Relaxed structures from a DFT study of the etch step (*O)SiF3 + CH2F2(g) → *OCH2F + SiF4(g) (CH2F2 breaking the last Si-O back bond; once the site has reacted with 2 HF) on amorphous SiO2 with 4.1 OH per nm²

They can include metastable forms, forms that only their symmetry keeps from distorting, and reference structures, such as a clean host or a free molecule. Many lattices were held, and may come from another functional. Learned potentials proposed many of the starting structures, and made any amorphous part.

A slab (1 C, 5 F, 15 H, 59 O and 29 Si atoms), relaxed in r2SCAN+rVV10 with the first 34 atoms held:
109
Lattice="12.0481 0 0 -0.1842 12.0409 0 0 0 27.5" pbc="T T F"
H 6.495 8.504 6
H 1.397 2.37 6.221
H 5.891 4.253 6.189
H 11.44 11.547 6.235
O 0.269 11.591 6.618
O 0.771 2.226 6.933
O 8.161 3.645 7.092
H 10.633 4.226 7.212
Si 6.606 3.958 7.436
Si 6.571 8.685 7.449
Si 0.771 0.764 7.654
O 7.192 10.182 7.743
H 2.94 4.14 7.884
Si 9.444 3.98 8.027
O 5.941 2.668 8.148
O 7.549 7.546 8.092
O 5.076 8.57 8.086
O 2.237 0.405 8.21
O 6.488 5.182 8.481
O 9.145 0.083 8.704
O 11.695 0.874 8.784
O 9.067 5.368 8.81
O 3.884 10.753 8.875
O 9.703 2.679 8.951
Si 7.654 6.183 8.968
Si 7.948 10.878 9
Si 3.326 0.06 9.347
Si 10.2 1.178 9.301
Si 4.285 9.267 9.312
O 8.806 9.659 9.647
O 2.968 8.441 9.835
O 6.863 11.426 10.101
O 5.329 9.28 10.562
O 2.308 11.819 10.685
Si 2.965 4.265 9.347
O 2.964 5.864 9.487
Si 5.348 2.514 9.643
O 4.475 1.154 9.656
O 4.339 3.717 10.004
O 1.746 3.548 10.173
O 7.319 6.457 10.525
Si 2.86 7.018 10.582
O 6.602 2.637 10.652
O 10.271 1.046 10.908
Si 9.193 9.524 11.226
O 1.445 6.787 11.342
O 10.724 9.912 11.49
O 4.163 7.028 11.562
O 11.735 3.092 11.75
Si 1.303 3.236 11.711
Si 7.089 11.561 11.719
O 8.974 8.022 11.759
O 9.062 3.168 11.867
Si 4.976 8.405 11.918
Si 10.393 2.227 12.014
Si 7.551 2.55 11.956
Si 7.664 7.102 11.953
Si 2.022 0.247 12.147
O 8.237 10.491 12.098
O 7.8 0.973 12.175
O 2.01 1.875 12.265
O 0.319 11.767 12.253
O 6.405 7.965 12.54
O 1.721 4.511 12.65
O 5.785 11.337 12.644
Si 11.603 10.434 12.729
Si 1.224 6.058 12.778
O 4.008 9.207 12.919
O 8.001 5.99 13.066
O 0.543 9.225 13.139
O 6.769 3.23 13.199
O 11.746 6.091 13.341
O 2.709 11.526 13.268
O 10.446 1.582 13.495
O 2.032 7.036 13.813
H 7.32 3.666 13.882
H 5.733 2.067 13.971
Si 3.408 10.257 14
O 10.704 10.968 13.989
Si 5.671 11.866 14.221
O 5.225 1.298 14.293
Si 1.27 8.392 14.339
Si 10.95 0.458 14.54
Si 8.289 6.102 14.655
Si 11.335 6.458 14.893
O 9.749 6.724 14.935
O 2.366 9.418 14.941
O 4.608 10.833 14.903
O 7.112 11.78 14.943
O 0.426 0.727 15.024
H 6.426 7.297 14.987
O 8.234 4.535 15.137
H 0.748 1.621 15.163
O 0.087 7.831 15.31
O 7.236 7.043 15.437
H 7.369 11.008 15.463
H 9.492 9.091 15.62
O 9.954 0.53 15.829
O 11.787 5.28 15.899
H 7.904 4.309 16.012
H 11.158 4.612 16.189
F 8.008 2.147 16.634
C 9.418 9.406 16.661
F 8.191 10.016 16.841
Si 9.442 1.57 16.909
F 10.4 2.835 16.944
H 10.193 10.111 16.969
F 9.455 8.321 17.468
F 9.439 0.927 18.332

A slab (1 C, 5 F, 15 H, 59 O and 29 Si atoms), relaxed in r2SCAN+rVV10 with the first 34 atoms held:
109
Lattice="12.0481 0 0 -0.1842 12.0409 0 0 0 27.5" pbc="T T F"
H 6.495 8.504 6
H 1.397 2.37 6.221
H 5.891 4.253 6.189
H 11.44 11.547 6.235
O 0.269 11.591 6.618
O 0.771 2.226 6.933
O 8.161 3.645 7.092
H 10.633 4.226 7.212
Si 6.606 3.958 7.436
Si 6.571 8.685 7.449
Si 0.771 0.764 7.654
O 7.192 10.182 7.743
H 2.94 4.14 7.884
Si 9.444 3.98 8.027
O 5.941 2.668 8.148
O 7.549 7.546 8.092
O 5.076 8.57 8.086
O 2.237 0.405 8.21
O 6.488 5.182 8.481
O 9.145 0.083 8.704
O 11.695 0.874 8.784
O 9.067 5.368 8.81
O 3.884 10.753 8.875
O 9.703 2.679 8.951
Si 7.654 6.183 8.968
Si 7.948 10.878 9
Si 3.326 0.06 9.347
Si 10.2 1.178 9.301
Si 4.285 9.267 9.312
O 8.806 9.659 9.647
O 2.968 8.441 9.835
O 6.863 11.426 10.101
O 5.329 9.28 10.562
O 2.308 11.819 10.685
Si 2.95 4.265 9.35
O 2.957 5.864 9.485
Si 5.345 2.518 9.644
O 4.478 1.153 9.655
O 4.324 3.711 10.003
O 1.726 3.559 10.184
O 7.327 6.459 10.526
Si 2.858 7.017 10.583
O 6.598 2.655 10.659
O 10.258 1.036 10.909
Si 9.211 9.527 11.219
O 1.447 6.783 11.347
O 10.756 9.888 11.448
O 4.166 7.025 11.556
Si 1.296 3.233 11.727
Si 7.099 11.558 11.717
O 11.733 3.048 11.803
O 8.974 8.033 11.761
O 9.064 3.151 11.901
Si 4.974 8.404 11.914
Si 10.382 2.191 12.042
Si 7.541 2.561 11.968
Si 7.665 7.112 11.954
Si 2.033 0.255 12.147
O 8.282 10.524 12.088
O 7.769 0.981 12.188
O 0.327 11.772 12.237
O 2.033 1.88 12.261
O 6.404 7.975 12.534
O 5.797 11.302 12.636
O 1.698 4.512 12.665
Si 11.65 10.401 12.677
Si 1.215 6.065 12.787
O 4 9.205 12.909
O 8 6.01 13.076
O 0.619 9.216 13.072
O 6.76 3.239 13.215
O 11.732 6.119 13.342
O 2.723 11.535 13.264
O 10.404 1.501 13.516
O 2.037 7.03 13.822
H 7.285 3.697 13.902
H 5.728 2.061 13.966
Si 3.414 10.26 13.993
O 10.752 10.903 13.952
Si 5.678 11.848 14.201
O 5.242 1.286 14.31
Si 1.292 8.405 14.323
Si 11.009 0.383 14.508
Si 8.284 6.183 14.663
Si 11.328 6.53 14.891
O 9.745 6.803 14.942
O 2.377 9.43 14.939
O 4.62 10.826 14.892
O 7.128 11.675 14.907
O 0.483 0.675 14.96
H 6.412 7.377 14.977
O 8.19 4.631 15.179
H 7.664 0.449 15.281
H 0.73 1.525 15.332
O 0.086 7.899 15.283
O 7.243 7.165 15.41
H 9.271 10.427 15.74
O 10.003 0.376 15.868
O 11.795 5.396 15.939
H 11.32 4.56 15.977
F 10.778 2.685 16.071
H 8.141 4.475 16.131
F 8.136 1.932 16.221
C 9.532 11.159 16.501
Si 9.541 2.156 16.93
F 10.652 10.752 17.162
H 8.73 11.328 17.218
F 9.177 3.563 17.613
F 9.853 1.293 18.2

A slab (1 C, 5 F, 15 H, 59 O and 29 Si atoms), relaxed in r2SCAN+rVV10 with the first 34 atoms held:
109
Lattice="12.0481 0 0 -0.1842 12.0409 0 0 0 27.5" pbc="T T F"
H 6.495 8.504 6
H 1.397 2.37 6.221
H 5.891 4.253 6.189
H 11.44 11.547 6.235
O 0.269 11.591 6.618
O 0.771 2.226 6.933
O 8.161 3.645 7.092
H 10.633 4.226 7.212
Si 6.606 3.958 7.436
Si 6.571 8.685 7.449
Si 0.771 0.764 7.654
O 7.192 10.182 7.743
H 2.94 4.14 7.884
Si 9.444 3.98 8.027
O 5.941 2.668 8.148
O 7.549 7.546 8.092
O 5.076 8.57 8.086
O 2.237 0.405 8.21
O 6.488 5.182 8.481
O 9.145 0.083 8.704
O 11.695 0.874 8.784
O 9.067 5.368 8.81
O 3.884 10.753 8.875
O 9.703 2.679 8.951
Si 7.654 6.183 8.968
Si 7.948 10.878 9
Si 3.326 0.06 9.347
Si 10.2 1.178 9.301
Si 4.285 9.267 9.312
O 8.806 9.659 9.647
O 2.968 8.441 9.835
O 6.863 11.426 10.101
O 5.329 9.28 10.562
O 2.308 11.819 10.685
Si 2.958 4.263 9.351
O 2.98 5.863 9.483
Si 5.35 2.511 9.644
O 4.482 1.148 9.655
O 4.331 3.705 10.007
O 1.729 3.563 10.18
O 7.338 6.464 10.529
O 6.613 2.634 10.648
Si 2.87 7.015 10.581
O 10.255 1.033 10.907
Si 9.226 9.539 11.214
O 1.455 6.778 11.336
O 10.77 9.919 11.413
O 4.179 7.025 11.555
Si 1.306 3.232 11.726
Si 7.096 11.552 11.72
O 11.743 3.037 11.799
O 8.996 8.044 11.761
O 9.069 3.144 11.903
Si 7.683 7.126 11.95
Si 4.979 8.407 11.916
Si 10.391 2.184 12.045
Si 7.547 2.552 11.965
Si 2.045 0.265 12.149
O 8.29 10.527 12.084
O 7.761 0.973 12.214
O 2.062 1.888 12.247
O 0.336 11.797 12.262
O 6.425 8.001 12.529
O 1.712 4.514 12.654
Si 11.649 10.419 12.662
O 5.808 11.288 12.659
Si 1.216 6.059 12.773
O 3.994 9.203 12.905
O 0.618 9.223 13.034
O 8.02 6.038 13.088
O 6.745 3.242 13.193
O 11.726 6.099 13.313
O 2.736 11.549 13.272
O 10.401 1.488 13.507
O 2.016 7.036 13.814
H 7.235 3.762 13.857
O 10.733 10.879 13.929
H 5.864 1.994 14.028
Si 3.409 10.256 13.99
Si 1.262 8.41 14.296
Si 5.743 11.762 14.258
O 5.415 1.23 14.436
Si 10.912 0.355 14.532
Si 8.228 6.219 14.688
H 6.848 7.995 14.838
Si 11.357 6.475 14.877
O 2.339 9.442 14.922
O 4.614 10.788 14.908
O 9.759 6.591 15.004
O 7.136 11.382 14.982
H 8 0.014 15.118
O 0.317 0.825 15.072
O 0.03 7.906 15.232
O 7.865 4.742 15.317
O 7.236 7.293 15.369
O 9.806 0.292 15.763
H 0.645 0.405 15.872
H 11.589 4.512 15.937
H 7.137 4.756 15.948
O -0.079 5.395 15.907
H 9.488 10.293 16.072
F 10.226 3.095 16.194
F 7.823 2.155 16.49
C 9.635 11.225 16.623
Si 9.086 2.73 17.209
F 10.88 11.156 17.235
H 8.884 11.38 17.397
F 8.673 4.023 17.987
F 9.625 1.704 18.255

A slab (1 C, 5 F, 15 H, 59 O and 29 Si atoms), relaxed in r2SCAN+rVV10 with the first 34 atoms held:
109
Lattice="12.0481 0 0 -0.1842 12.0409 0 0 0 27.5" pbc="T T F"
H 6.495 8.504 6
H 1.397 2.37 6.221
H 5.891 4.253 6.189
H 11.44 11.547 6.235
O 0.269 11.591 6.618
O 0.771 2.226 6.933
O 8.161 3.645 7.092
H 10.633 4.226 7.212
Si 6.606 3.958 7.436
Si 6.571 8.685 7.449
Si 0.771 0.764 7.654
O 7.192 10.182 7.743
H 2.94 4.14 7.884
Si 9.444 3.98 8.027
O 5.941 2.668 8.148
O 7.549 7.546 8.092
O 5.076 8.57 8.086
O 2.237 0.405 8.21
O 6.488 5.182 8.481
O 9.145 0.083 8.704
O 11.695 0.874 8.784
O 9.067 5.368 8.81
O 3.884 10.753 8.875
O 9.703 2.679 8.951
Si 7.654 6.183 8.968
Si 7.948 10.878 9
Si 3.326 0.06 9.347
Si 10.2 1.178 9.301
Si 4.285 9.267 9.312
O 8.806 9.659 9.647
O 2.968 8.441 9.835
O 6.863 11.426 10.101
O 5.329 9.28 10.562
O 2.308 11.819 10.685
Si 2.952 4.269 9.35
O 2.972 5.867 9.495
O 4.483 1.15 9.661
Si 5.351 2.519 9.651
O 4.324 3.709 10
O 1.723 3.572 10.181
O 7.344 6.473 10.525
Si 2.869 7.021 10.592
O 6.587 2.665 10.689
O 10.271 1.043 10.906
Si 9.271 9.525 11.195
O 1.456 6.791 11.355
O 10.819 9.909 11.378
O 4.174 7.036 11.57
Si 1.296 3.246 11.726
Si 7.148 11.53 11.708
O 11.732 3.065 11.789
O 9.02 8.04 11.755
O 9.053 3.144 11.915
Si 7.69 7.136 11.947
Si 4.99 8.411 11.919
Si 10.388 2.199 12.042
Si 7.535 2.537 12
O 8.371 10.543 12.069
Si 2.063 0.274 12.155
O 7.788 0.955 12.151
O 2.052 1.898 12.246
O 0.367 11.79 12.333
O 6.442 8.026 12.503
O 1.713 4.522 12.661
Si 11.645 10.415 12.664
O 5.945 11.189 12.741
Si 1.227 6.068 12.793
O 4.009 9.236 12.896
O 8.005 6.042 13.077
O 0.608 9.221 13.052
O 6.763 3.067 13.319
O 11.741 6.11 13.343
O 2.807 11.607 13.277
O 10.448 1.483 13.489
O 2.036 7.049 13.829
H 7.228 3.664 13.941
O 10.65 10.847 13.886
Si 3.443 10.289 13.988
Si 1.29 8.43 14.303
H 6.551 1.478 14.387
Si 6.086 11.249 14.388
Si 10.747 0.303 14.54
Si 8.248 6.235 14.674
O 6.668 0.675 14.927
Si 11.318 6.547 14.867
O 9.738 6.838 14.914
O 2.356 9.485 14.908
O 7.186 10.166 14.93
H 8.096 10.488 14.886
O 4.649 10.76 14.944
O 8.072 4.697 15.172
H 7.144 8.147 15.214
O 0.045 0.706 15.338
O 0.072 7.932 15.261
O 7.185 7.196 15.404
O 9.466 0.183 15.554
O 11.736 5.339 15.86
H 9.914 9.15 15.987
H 0.278 0.164 16.099
H 8.188 4.408 16.08
F 8.289 2.304 16.636
H 11.953 5.558 16.769
Si 8.859 0.857 16.868
C 10.092 9.39 17.037
F 11.124 10.295 17.102
F 7.58 11.976 17.501
H 9.228 9.811 17.559
F 10.484 8.262 17.686
F 9.994 1.016 17.947

A slab (1 C, 5 F, 15 H, 59 O and 29 Si atoms), relaxed in r2SCAN+rVV10 with the first 34 atoms held:
109
Lattice="12.0481 0 0 -0.1842 12.0409 0 0 0 27.5" pbc="T T F"
H 6.495 8.504 6
H 1.397 2.37 6.221
H 5.891 4.253 6.189
H 11.44 11.547 6.235
O 0.269 11.591 6.618
O 0.771 2.226 6.933
O 8.161 3.645 7.092
H 10.633 4.226 7.212
Si 6.606 3.958 7.436
Si 6.571 8.685 7.449
Si 0.771 0.764 7.654
O 7.192 10.182 7.743
H 2.94 4.14 7.884
Si 9.444 3.98 8.027
O 5.941 2.668 8.148
O 7.549 7.546 8.092
O 5.076 8.57 8.086
O 2.237 0.405 8.21
O 6.488 5.182 8.481
O 9.145 0.083 8.704
O 11.695 0.874 8.784
O 9.067 5.368 8.81
O 3.884 10.753 8.875
O 9.703 2.679 8.951
Si 7.654 6.183 8.968
Si 7.948 10.878 9
Si 3.326 0.06 9.347
Si 10.2 1.178 9.301
Si 4.285 9.267 9.312
O 8.806 9.659 9.647
O 2.968 8.441 9.835
O 6.863 11.426 10.101
O 5.329 9.28 10.562
O 2.308 11.819 10.685
Si 2.951 4.272 9.349
O 2.972 5.869 9.496
Si 5.348 2.52 9.65
O 4.481 1.151 9.66
O 4.32 3.708 10
O 1.72 3.575 10.18
O 7.343 6.47 10.525
Si 2.868 7.023 10.594
O 6.581 2.669 10.688
O 10.272 1.047 10.906
Si 9.271 9.522 11.196
O 1.454 6.787 11.355
O 10.82 9.903 11.383
O 4.169 7.04 11.576
Si 1.29 3.251 11.722
Si 7.152 11.528 11.71
O 11.726 3.075 11.792
O 9.018 8.037 11.751
O 9.044 3.153 11.904
Si 7.689 7.133 11.949
Si 4.99 8.415 11.923
Si 10.377 2.209 12.035
Si 7.529 2.538 11.998
O 7.788 0.958 12.144
O 8.38 10.548 12.066
Si 2.057 0.275 12.15
O 2.04 1.901 12.252
O 0.359 11.796 12.314
O 6.441 8.023 12.503
O 1.709 4.52 12.668
Si 11.65 10.417 12.662
Si 1.227 6.07 12.796
O 5.958 11.181 12.751
O 4.011 9.246 12.896
O 0.624 9.229 13.041
O 8.006 6.036 13.077
O 6.761 3.061 13.321
O 2.795 11.612 13.278
O 11.744 6.11 13.355
O 10.429 1.504 13.49
O 2.039 7.05 13.828
H 7.23 3.66 13.94
O 10.674 10.857 13.895
Si 3.444 10.299 13.989
Si 1.297 8.435 14.295
H 6.589 1.452 14.39
Si 6.103 11.232 14.4
Si 10.749 0.311 14.529
Si 8.246 6.218 14.677
O 6.71 0.655 14.936
Si 11.307 6.563 14.869
O 9.728 6.835 14.917
O 2.362 9.484 14.91
O 7.159 10.119 14.948
O 4.644 10.785 14.942
H 8.077 10.397 15.05
O 8.1 4.664 15.155
O 0.084 0.597 15.326
O 0.072 7.947 15.251
H 7.16 8.102 15.312
O 7.158 7.136 15.419
H 0.355 1.504 15.487
O 9.492 0.213 15.56
O 11.745 5.359 15.868
H 8.123 4.395 16.076
F 8.331 2.274 16.737
H 11.778 5.571 16.805
F 9.416 9.468 16.807
Si 8.864 0.8 16.9
H 11.408 9.589 16.985
F 7.556 11.923 17.478
C 10.539 9.259 17.556
F 10.648 7.913 17.779
F 9.989 0.883 18.002
H 10.411 9.759 18.519

A slab (1 C, 5 F, 15 H, 59 O and 29 Si atoms), relaxed in r2SCAN+rVV10 with the first 34 atoms held:
109
Lattice="12.0481 0 0 -0.1842 12.0409 0 0 0 27.5" pbc="T T F"
H 6.495 8.504 6
H 1.397 2.37 6.221
H 5.891 4.253 6.189
H 11.44 11.547 6.235
O 0.269 11.591 6.618
O 0.771 2.226 6.933
O 8.161 3.645 7.092
H 10.633 4.226 7.212
Si 6.606 3.958 7.436
Si 6.571 8.685 7.449
Si 0.771 0.764 7.654
O 7.192 10.182 7.743
H 2.94 4.14 7.884
Si 9.444 3.98 8.027
O 5.941 2.668 8.148
O 7.549 7.546 8.092
O 5.076 8.57 8.086
O 2.237 0.405 8.21
O 6.488 5.182 8.481
O 9.145 0.083 8.704
O 11.695 0.874 8.784
O 9.067 5.368 8.81
O 3.884 10.753 8.875
O 9.703 2.679 8.951
Si 7.654 6.183 8.968
Si 7.948 10.878 9
Si 3.326 0.06 9.347
Si 10.2 1.178 9.301
Si 4.285 9.267 9.312
O 8.806 9.659 9.647
O 2.968 8.441 9.835
O 6.863 11.426 10.101
O 5.329 9.28 10.562
O 2.308 11.819 10.685
Si 2.952 4.268 9.35
O 2.971 5.866 9.492
O 4.482 1.15 9.661
Si 5.351 2.518 9.651
O 4.323 3.708 10.001
O 1.723 3.572 10.183
O 7.341 6.473 10.524
Si 2.871 7.02 10.588
O 6.586 2.664 10.689
O 10.272 1.043 10.906
Si 9.268 9.522 11.196
O 1.457 6.794 11.35
O 10.816 9.904 11.385
O 4.175 7.033 11.567
Si 1.292 3.245 11.726
Si 7.146 11.53 11.709
O 11.728 3.069 11.79
O 9.017 8.036 11.753
O 9.05 3.145 11.915
Si 7.687 7.133 11.948
Si 4.989 8.41 11.918
Si 10.384 2.2 12.042
Si 7.533 2.536 12.001
O 8.367 10.54 12.069
Si 2.06 0.269 12.156
O 7.789 0.954 12.151
O 2.043 1.894 12.249
O 0.367 11.778 12.336
O 6.44 8.025 12.504
O 1.708 4.522 12.663
Si 11.638 10.409 12.675
O 5.941 11.191 12.74
Si 1.226 6.072 12.786
O 4.005 9.233 12.893
O 7.999 6.038 13.076
O 0.589 9.208 13.075
O 6.759 3.064 13.319
O 11.747 6.12 13.347
O 2.803 11.602 13.279
O 10.444 1.487 13.489
O 2.043 7.04 13.828
H 7.222 3.66 13.945
O 10.643 10.852 13.892
Si 3.441 10.283 13.988
Si 1.289 8.416 14.315
H 6.544 1.48 14.384
Si 6.083 11.252 14.388
Si 10.743 0.309 14.544
Si 8.239 6.227 14.674
O 6.657 0.679 14.928
Si 11.308 6.527 14.881
O 9.732 6.819 14.919
O 2.357 9.474 14.91
O 7.186 10.173 14.927
H 8.095 10.5 14.894
O 4.648 10.754 14.942
O 8.051 4.691 15.172
H 7.146 8.146 15.208
O 0.043 0.72 15.336
O 0.095 7.889 15.285
O 7.178 7.195 15.398
O 9.463 0.194 15.558
O 11.584 5.325 15.928
H 9.898 9.143 16.017
H 0.276 0.176 16.096
H 8.245 4.385 16.061
H 0.421 5.177 16.266
F 8.31 2.325 16.637
Si 8.867 0.874 16.875
C 10.124 9.442 17.043
F 11.17 10.337 17.008
F 7.577 12.006 17.504
H 9.288 9.91 17.571
F 10.53 8.356 17.743
F 10.006 1.023 17.95

A slab (1 C, 5 F, 15 H, 59 O and 29 Si atoms), relaxed in r2SCAN+rVV10 with the first 34 atoms held:
109
Lattice="12.0481 0 0 -0.1842 12.0409 0 0 0 27.5" pbc="T T F"
H 6.495 8.504 6
H 1.397 2.37 6.221
H 5.891 4.253 6.189
H 11.44 11.547 6.235
O 0.269 11.591 6.618
O 0.771 2.226 6.933
O 8.161 3.645 7.092
H 10.633 4.226 7.212
Si 6.606 3.958 7.436
Si 6.571 8.685 7.449
Si 0.771 0.764 7.654
O 7.192 10.182 7.743
H 2.94 4.14 7.884
Si 9.444 3.98 8.027
O 5.941 2.668 8.148
O 7.549 7.546 8.092
O 5.076 8.57 8.086
O 2.237 0.405 8.21
O 6.488 5.182 8.481
O 9.145 0.083 8.704
O 11.695 0.874 8.784
O 9.067 5.368 8.81
O 3.884 10.753 8.875
O 9.703 2.679 8.951
Si 7.654 6.183 8.968
Si 7.948 10.878 9
Si 3.326 0.06 9.347
Si 10.2 1.178 9.301
Si 4.285 9.267 9.312
O 8.806 9.659 9.647
O 2.968 8.441 9.835
O 6.863 11.426 10.101
O 5.329 9.28 10.562
O 2.308 11.819 10.685
Si 2.971 4.266 9.347
O 2.964 5.863 9.492
Si 5.349 2.513 9.641
O 4.47 1.157 9.656
O 4.346 3.72 10.002
O 1.758 3.538 10.175
O 7.332 6.455 10.528
O 6.608 2.628 10.642
Si 2.863 7.02 10.587
O 10.277 1.046 10.907
Si 9.191 9.525 11.228
O 1.445 6.788 11.342
O 10.719 9.936 11.486
O 4.167 7.031 11.563
O 11.735 3.098 11.738
Si 1.302 3.24 11.71
Si 7.087 11.563 11.717
O 8.989 8.021 11.757
Si 7.555 2.545 11.947
O 9.065 3.168 11.864
Si 4.987 8.403 11.923
Si 10.395 2.23 12.011
Si 7.676 7.103 11.959
Si 2.027 0.246 12.144
O 8.225 10.483 12.104
O 7.818 0.971 12.16
O 2 1.876 12.286
O 0.32 11.784 12.273
O 6.423 7.978 12.531
O 1.714 4.515 12.649
O 5.782 11.356 12.643
Si 11.595 10.445 12.731
Si 1.216 6.063 12.779
O 4.016 9.215 12.915
O 8.023 5.995 13.073
O 0.541 9.236 13.129
O 6.761 3.224 13.182
O 11.734 6.091 13.34
O 2.709 11.532 13.27
O 10.471 1.585 13.49
O 2.016 7.044 13.814
H 7.329 3.63 13.873
H 5.682 2.096 13.955
Si 3.415 10.259 13.999
O 10.697 10.978 13.991
Si 5.649 11.909 14.212
O 5.173 1.327 14.277
Si 1.263 8.405 14.333
Si 10.966 0.47 14.549
H 0.961 1.458 14.707
Si 8.311 6 14.662
Si 11.332 6.471 14.891
O 2.363 9.427 14.934
O 4.61 10.852 14.897
O 8.347 4.409 15.045
O 9.737 6.714 14.956
H 7.553 11.052 15.041
O 7.082 11.889 14.956
O 0.399 0.796 15.117
O 0.066 7.858 15.299
F 8.253 9.336 15.428
H 7.011 7.631 15.472
O 7.156 6.683 15.557
O 9.966 0.51 15.835
H 8.066 4.12 15.92
O 11.815 5.34 15.935
H 11.309 4.534 16.074
H 10.099 9.634 16.167
C 9.113 9.339 16.526
F 8.074 2.142 16.715
Si 9.525 1.572 16.928
F 10.466 2.847 16.874
H 9.069 8.346 16.976
F 8.634 10.256 17.396
F 9.6 0.979 18.37

A slab (1 C, 1 F, 15 H, 59 O and 28 Si atoms), relaxed in r2SCAN+rVV10 with the first 34 atoms held:
104
Lattice="12.0481 0 0 -0.1842 12.0409 0 0 0 27.5" pbc="T T F"
H 6.495 8.504 6
H 1.397 2.37 6.221
H 5.891 4.253 6.189
H 11.44 11.547 6.235
O 0.269 11.591 6.618
O 0.771 2.226 6.933
O 8.161 3.645 7.092
H 10.633 4.226 7.212
Si 6.606 3.958 7.436
Si 6.571 8.685 7.449
Si 0.771 0.764 7.654
O 7.192 10.182 7.743
H 2.94 4.14 7.884
Si 9.444 3.98 8.027
O 5.941 2.668 8.148
O 7.549 7.546 8.092
O 5.076 8.57 8.086
O 2.237 0.405 8.21
O 6.488 5.182 8.481
O 9.145 0.083 8.704
O 11.695 0.874 8.784
O 9.067 5.368 8.81
O 3.884 10.753 8.875
O 9.703 2.679 8.951
Si 7.654 6.183 8.968
Si 7.948 10.878 9
Si 3.326 0.06 9.347
Si 10.2 1.178 9.301
Si 4.285 9.267 9.312
O 8.806 9.659 9.647
O 2.968 8.441 9.835
O 6.863 11.426 10.101
O 5.329 9.28 10.562
O 2.308 11.819 10.685
Si 2.957 4.271 9.347
O 2.972 5.869 9.484
Si 5.348 2.519 9.647
O 4.48 1.152 9.659
O 4.327 3.712 10.001
O 1.732 3.571 10.179
O 7.33 6.462 10.526
Si 2.871 7.019 10.584
O 6.585 2.662 10.68
O 10.273 1.046 10.905
Si 9.255 9.513 11.203
O 1.457 6.786 11.345
O 10.802 9.883 11.416
O 4.174 7.03 11.563
Si 1.294 3.244 11.719
O 8.996 8.025 11.749
Si 7.142 11.53 11.714
O 11.728 3.09 11.764
O 9.053 3.156 11.888
Si 4.982 8.41 11.918
Si 10.39 2.218 12.023
Si 7.54 2.543 11.982
Si 7.668 7.123 11.953
O 8.362 10.541 12.067
Si 2.048 0.259 12.155
O 7.779 0.962 12.161
O 2.024 1.886 12.247
O 0.361 11.753 12.315
O 6.429 8.025 12.51
O 1.715 4.515 12.665
Si 11.623 10.4 12.7
O 5.938 11.192 12.746
Si 1.24 6.069 12.785
O 3.986 9.232 12.88
O 7.967 6.029 13.091
O 0.558 9.189 13.117
O 6.78 3.12 13.293
O 2.788 11.596 13.283
O 11.765 6.109 13.359
O 10.449 1.53 13.48
O 2.063 7.038 13.817
H 7.28 3.703 13.892
O 10.656 10.891 13.921
Si 3.433 10.276 13.985
H 6.378 1.562 14.314
Si 1.298 8.396 14.333
Si 6.052 11.316 14.397
Si 10.815 0.363 14.532
Si 8.277 6.265 14.676
O 9.723 6.994 14.821
O 6.474 0.787 14.893
Si 11.265 6.561 14.858
O 2.357 9.467 14.918
O 4.637 10.741 14.939
O 7.205 10.345 15.007
O 0.202 0.774 15.169
H 8.062 10.762 15.182
H 8.536 2.026 15.337
O 8.276 4.742 15.264
O 0.14 7.836 15.331
H 7.144 8.116 15.27
O 7.158 7.157 15.41
O 9.61 0.297 15.649
H 9 4.486 15.85
O 11.315 5.317 15.901
H 0.49 0.335 15.972
H 0.047 4.765 15.987
C 9.01 1.454 16.136
F 9.978 2.286 16.7
H 8.304 1.18 16.92

A slab (1 C, 1 F, 15 H, 59 O and 28 Si atoms), relaxed in r2SCAN+rVV10 with the first 34 atoms held:
104
Lattice="12.0481 0 0 -0.1842 12.0409 0 0 0 27.5" pbc="T T F"
H 6.495 8.504 6
H 1.397 2.37 6.221
H 5.891 4.253 6.189
H 11.44 11.547 6.235
O 0.269 11.591 6.618
O 0.771 2.226 6.933
O 8.161 3.645 7.092
H 10.633 4.226 7.212
Si 6.606 3.958 7.436
Si 6.571 8.685 7.449
Si 0.771 0.764 7.654
O 7.192 10.182 7.743
H 2.94 4.14 7.884
Si 9.444 3.98 8.027
O 5.941 2.668 8.148
O 7.549 7.546 8.092
O 5.076 8.57 8.086
O 2.237 0.405 8.21
O 6.488 5.182 8.481
O 9.145 0.083 8.704
O 11.695 0.874 8.784
O 9.067 5.368 8.81
O 3.884 10.753 8.875
O 9.703 2.679 8.951
Si 7.654 6.183 8.968
Si 7.948 10.878 9
Si 3.326 0.06 9.347
Si 10.2 1.178 9.301
Si 4.285 9.267 9.312
O 8.806 9.659 9.647
O 2.968 8.441 9.835
O 6.863 11.426 10.101
O 5.329 9.28 10.562
O 2.308 11.819 10.685
Si 2.947 4.268 9.351
O 2.971 5.867 9.491
Si 5.347 2.519 9.647
O 4.483 1.149 9.661
O 4.317 3.705 10.002
O 1.717 3.578 10.188
O 7.351 6.464 10.53
Si 2.872 7.021 10.589
O 6.592 2.674 10.672
O 10.262 1.04 10.905
Si 9.277 9.527 11.194
O 1.458 6.792 11.35
O 10.832 9.892 11.37
O 4.177 7.033 11.566
Si 1.287 3.243 11.73
Si 7.151 11.528 11.713
O 11.725 3.053 11.801
O 9.017 8.044 11.755
O 9.049 3.143 11.918
Si 4.99 8.411 11.919
Si 10.377 2.188 12.047
Si 7.528 2.546 11.988
Si 7.692 7.136 11.951
O 8.393 10.563 12.058
Si 2.063 0.271 12.155
O 7.757 0.965 12.161
O 2.049 1.897 12.249
O 0.369 11.78 12.326
O 6.442 8.026 12.5
O 1.693 4.521 12.671
Si 11.654 10.4 12.659
Si 1.22 6.076 12.787
O 5.961 11.164 12.754
O 4.001 9.232 12.889
O 8.004 6.052 13.098
O 0.617 9.205 13.051
O 6.737 3.11 13.285
O 11.741 6.137 13.348
O 2.807 11.604 13.276
O 10.413 1.466 13.49
O 2.044 7.035 13.832
H 7.173 3.731 13.896
O 10.668 10.833 13.879
Si 3.444 10.284 13.986
H 6.44 1.541 14.311
Si 1.296 8.419 14.307
Si 6.073 11.3 14.402
Si 10.757 0.281 14.532
Si 8.222 6.304 14.693
O 6.53 0.769 14.895
Si 11.301 6.554 14.881
O 9.729 6.843 14.935
O 2.361 9.475 14.909
O 4.646 10.752 14.943
O 7.214 10.317 15.022
H 8.063 10.757 15.209
O 0.079 0.721 15.275
O 7.97 4.795 15.277
O 0.097 7.911 15.281
H 7.234 8.278 15.253
O 7.178 7.316 15.378
O 9.507 0.099 15.589
H 8.948 2.072 15.842
O 11.58 5.356 15.934
H 0.432 5.076 16.109
H 0.201 0.445 16.187
H 7.84 4.699 16.224
C 9.06 1.137 16.404
H 8.129 0.831 16.878
F 9.999 1.364 17.401
